Relaxed point defects in PdTaNbS6 (Cm)

Each is one defect in a periodic cell, named by the atoms that it adds and removes. Nearby atoms may have rearranged, and its site needn't be the most stable one. Unless it was free, the lattice is the bulk crystal's, which may come from another functional.

One S vacancy (Nb6Pd6S35Ta6), relaxed in r2SCAN+rVV10:
53
Lattice="0 -9.8376 0 -4.34 0 8.9912 -3.21 0 -17.9837" pbc="T T T"
Pd -3.213 -6.547 -17.966
Pd -3.213 -3.291 -17.966
S -4.134 0 -15.901
S -4.137 -6.56 -15.815
S -4.137 -3.278 -15.815
S -3.69 -8.201 -13.131
S -3.688 -4.919 -13.114
S -3.69 -1.637 -13.131
Nb -2.562 -6.56 -11.619
Nb -2.562 -3.278 -11.619
Nb -2.564 0 -11.629
S -3.667 -8.2 -10.124
S -3.656 -4.919 -10.112
S -3.667 -1.638 -10.124
Pd -1.63 -8.2 -9.007
Pd -1.623 -4.919 -8.99
Pd -1.63 -1.638 -9.007
S -5.575 0 -7.869
S -5.531 -6.554 -7.811
S -5.531 -3.283 -7.811
S -2.482 -8.241 -6.795
S -2.518 -4.919 -6.811
S -2.482 -1.596 -6.795
Ta -6.669 -8.198 -6.359
Ta -6.669 -1.639 -6.359
Ta -6.663 -4.919 -6.334
S -5.532 -6.562 -4.858
S -5.532 -3.275 -4.858
S -5.521 0 -4.881
S -2.019 -6.615 -4.098
S -2.019 -3.223 -4.098
Nb -0.732 -8.095 -2.601
Nb -0.907 -4.919 -2.623
Nb -0.732 -1.743 -2.601
S -5.079 -8.198 -2.168
S -5.074 -4.919 -2.156
S -5.079 -1.64 -2.168
S -2.005 0 -1.427
S -2.019 -6.552 -1.162
S -2.019 -3.286 -1.162
S -3.9 -8.176 1.07
S -3.916 -4.919 1.128
S -3.9 -1.661 1.07
Ta -4.965 0 2.52
Ta -5.046 -6.554 2.603
Ta -5.046 -3.283 2.603
S -4.003 -8.257 4.103
S -3.917 -4.919 4.101
S -4.003 -1.58 4.103
S -3.34 0 6.778
S -3.357 -6.517 6.889
S -3.357 -3.321 6.889
Pd -4.353 0 8.891
